Relaxed structures from a DFT study of the aqueous cleavage of the Si-O bond of Si(OH)3-OSi(OH)F2 (a cluster model of SiO2) by water; 3 further explicit waters

They can include metastable forms and fragments. Learned potentials proposed many of the starting structures.

The reactants' complex (2 F, 12 H, 9 O and 2 Si atoms, singlet), relaxed in B3LYP-D4 in a continuum of water:
25
pbc="F F F"
O -0.385 0.956 -1.918
Si -1.698 0.121 -1.528
F -2.886 1.076 -1.046
F -2.239 -0.559 -2.866
O -1.48 -1.013 -0.422
Si -0.567 -1.692 0.768
O 1.002 -1.632 0.336
O -0.968 -3.264 0.935
O -0.827 -0.912 2.163
O 0.8 2.209 0.026
O 2.569 0.517 1.119
O 1.688 -1.08 -2.168
O -1.097 1.73 1.973
H 1.179 3.083 -0.152
H 1.254 -1.527 -0.626
H -1.839 -3.492 1.293
H -0.934 0.082 2.128
H 0.107 1.479 -1.204
H 1.529 1.653 0.423
H 2.611 0.612 2.083
H 2.054 -0.307 0.962
H 1.109 -0.31 -2.334
H 1.454 -1.723 -2.856
H -1.974 1.97 1.637
H -0.463 2.022 1.276

The products' complex (2 F, 12 H, 9 O and 2 Si atoms, singlet), relaxed in B3LYP-D4 in a continuum of water:
25
pbc="F F F"
O -0.804 -0.293 -2.289
Si -1.969 -0.927 -1.388
F -3.357 -0.601 -2.108
F -1.869 -2.528 -1.397
O -2.08 -0.398 0.128
Si 1.576 1.491 0.067
O 1.389 0.159 -0.889
O 3.047 2.18 -0.135
O 0.55 2.643 -0.436
O 1.389 1.062 1.632
O -1.988 2.403 0.394
O -0.252 -1.114 1.857
O 1.483 -2.339 0.156
H 0.061 -0.069 -1.841
H 1.539 -0.745 -0.51
H 3.836 1.648 0.041
H -0.405 2.582 -0.161
H -1.419 -0.692 0.83
H 0.774 0.318 1.839
H -2.138 1.434 0.345
H -2.641 2.789 -0.21
H 0.346 -1.734 1.373
H -0.518 -1.557 2.677
H 1.131 -3.005 -0.456
H 2.322 -2.705 0.481

An intermediate (2 F, 12 H, 9 O and 2 Si atoms, singlet), relaxed in B3LYP-D4 in a continuum of water:
25
pbc="F F F"
O -1.506 -2.785 0.016
Si -0.382 -2.742 1.177
F 0.867 -3.659 0.735
F -1.019 -3.57 2.397
O 0.099 -1.328 1.686
Si 0.826 0.201 1.109
O 1.814 0.255 2.46
O 1.217 -0.572 -0.353
O -0.719 0.942 1.176
O 0.547 2.759 -1.729
O -0.99 -0.925 -1.916
O -1.581 1.527 -1.18
O 1.541 1.681 0.491
H -1.433 -2.162 -0.749
H 1.659 -0.481 3.069
H 1.807 -0.04 -0.908
H -1.383 0.372 1.594
H 0.998 2.432 -0.894
H -0.774 2.101 -1.516
H -0.082 -0.84 -1.527
H -0.874 -1.212 -2.835
H -1.332 1.345 -0.2
H -1.485 0.623 -1.62
H 1.69 2.357 1.166
H 0.494 3.724 -1.646
